Relaxed structures: P6/mmm ScB2(10-11) on Fm-3m ZrN(100)

3 cells of ScB2(10-11) on 4 of ZrN(100), with [01-1-1] along [011]; the film is strained by +2.8% and −2.9% in the plane and +0.0% along its normal. The learned potential PET-MAD placed the film on the substrate, for up to three pairs of terminations. DFT then relaxed up to 6 Å on each side of the interface, with the rest of the substrate held and the rest of the film rigid, and the same atoms of each slab alone.

The interface (36 B, 24 N, 18 Sc and 24 Zr atoms), relaxed in r2SCAN+rVV10:
102
Lattice="6.4773 0 0 0 6.4773 0 0 0 38.4" pbc="T T F"
N 0.004 0.001 6.639
N 3.243 0.001 6.639
N 0.004 3.24 6.639
N 3.243 3.24 6.639
Zr 1.621 1.62 6.843
Zr 4.859 1.62 6.843
Zr 1.621 4.858 6.843
Zr 4.859 4.858 6.843
N 1.621 1.619 8.995
N 4.86 1.619 8.995
Zr -0.001 3.237 9.027
Zr 3.238 3.237 9.027
N 1.621 4.857 8.995
N 4.86 4.857 8.995
Zr -0.001 6.476 9.027
Zr 3.238 6.476 9.027
N 0 0 11.304
N 3.239 0 11.304
Zr 1.619 1.619 11.304
Zr 4.858 1.619 11.304
N 0 3.239 11.304
N 3.239 3.239 11.304
Zr 1.619 4.858 11.304
Zr 4.858 4.858 11.304
Zr 0 0 13.594
Zr 3.239 0 13.594
N 1.619 1.619 13.594
N 4.858 1.619 13.594
Zr 0 3.239 13.594
Zr 3.239 3.239 13.594
N 1.619 4.858 13.594
N 4.858 4.858 13.594
N 6.473 0.004 15.908
Zr 1.607 1.629 15.907
Zr 4.855 1.622 15.88
Zr 1.621 4.856 15.892
Zr 4.847 4.87 15.906
N 3.229 0.004 15.953
N 3.235 3.241 15.965
N 6.473 3.248 15.953
N 4.857 1.617 18.004
N 1.642 4.833 18.021
Zr 6.463 0.011 18.129
N 1.529 1.607 18.209
Zr 3.285 3.194 18.151
N 4.868 4.946 18.209
Zr 0.006 3.297 18.469
Zr 3.177 6.471 18.467
B 1.165 5.298 20.605
B 3.457 0.923 20.706
B 5.54 3.008 20.704
Sc 0.993 1.28 20.787
Sc 5.184 5.47 20.784
Sc 3.063 3.4 21.061
B 0.554 3.764 21.172
B 2.7 5.909 21.173
B 4.913 1.551 21.317
B 5.721 0.743 22.688
B 1.38 2.912 22.692
B 3.552 5.083 22.692
Sc 3.191 1.091 23.066
Sc 5.372 3.273 23.065
Sc 1.033 5.43 23.054
B 0.7 1.444 23.398
B 2.856 3.607 23.423
B 5.019 5.764 23.398
B 1.502 0.647 24.841
B 5.816 4.962 24.841
B 3.656 2.807 24.855
Sc 5.482 0.981 25.187
Sc 1.147 3.154 25.184
Sc 3.309 5.316 25.184
B 2.973 1.331 25.557
B 5.132 3.49 25.557
B 0.814 5.649 25.557
B 3.781 0.524 26.998
B 5.94 2.683 26.998
B 1.622 4.842 26.998
Sc 1.271 0.877 27.349
Sc 3.43 3.036 27.349
Sc 5.589 5.196 27.349
B 5.253 1.211 27.7
B 0.935 3.37 27.7
B 3.094 5.529 27.7
B 6.043 0.42 29.158
B 1.724 2.579 29.158
B 3.884 4.738 29.158
Sc 3.54 0.766 29.448
Sc 5.699 2.925 29.448
Sc 1.381 5.084 29.448
B 1.024 1.121 29.862
B 3.183 3.28 29.862
B 5.342 5.439 29.862
B 1.871 0.275 31.336
B 4.03 2.434 31.336
B 6.189 4.593 31.336
Sc 5.829 0.636 31.695
Sc 1.511 2.795 31.695
Sc 3.67 4.955 31.695
B 3.36 0.946 31.796
B 5.519 3.105 31.796
B 1.201 5.264 31.796

The strained slab of P6/mmm ScB2(10-11) alone (36 B and 18 Sc atoms), relaxed in r2SCAN+rVV10:
54
Lattice="6.4773 0 0 0 6.4773 0 0 0 25.6" pbc="T T F"
B 3.335 0.962 7.283
B 5.494 3.121 7.283
B 1.176 5.281 7.283
Sc 0.861 1.278 7.372
Sc 3.02 3.437 7.372
Sc 5.179 5.596 7.372
B 4.825 1.631 7.757
B 0.507 3.791 7.756
B 2.666 5.95 7.757
B 5.684 0.773 9.209
B 1.365 2.933 9.209
B 3.524 5.091 9.209
Sc 3.152 1.145 9.61
Sc 5.311 3.304 9.61
Sc 0.993 5.463 9.61
B 0.662 1.477 9.915
B 2.821 3.636 9.915
B 4.98 5.795 9.915
B 1.46 0.679 11.37
B 3.619 2.838 11.37
B 5.778 4.997 11.37
Sc 5.433 1.024 11.706
Sc 1.115 3.183 11.706
Sc 3.274 5.342 11.706
B 2.93 1.367 12.081
B 5.089 3.527 12.081
B 0.771 5.686 12.081
B 3.738 0.56 13.522
B 5.897 2.719 13.522
B 1.579 4.878 13.522
Sc 1.228 0.914 13.873
Sc 3.387 3.073 13.873
Sc 5.546 5.232 13.873
B 5.21 1.247 14.224
B 0.892 3.406 14.224
B 3.051 5.565 14.224
B 6 0.456 15.682
B 1.682 2.615 15.682
B 3.841 4.774 15.682
Sc 3.497 0.802 15.972
Sc 5.657 2.961 15.972
Sc 1.338 5.12 15.972
B 0.981 1.157 16.386
B 3.14 3.316 16.386
B 5.299 5.476 16.386
B 1.828 0.311 17.86
B 3.987 2.47 17.86
B 6.147 4.629 17.86
Sc 5.786 0.673 18.219
Sc 1.468 2.832 18.219
Sc 3.627 4.991 18.219
B 3.317 0.982 18.32
B 5.476 3.141 18.32
B 1.158 5.3 18.32
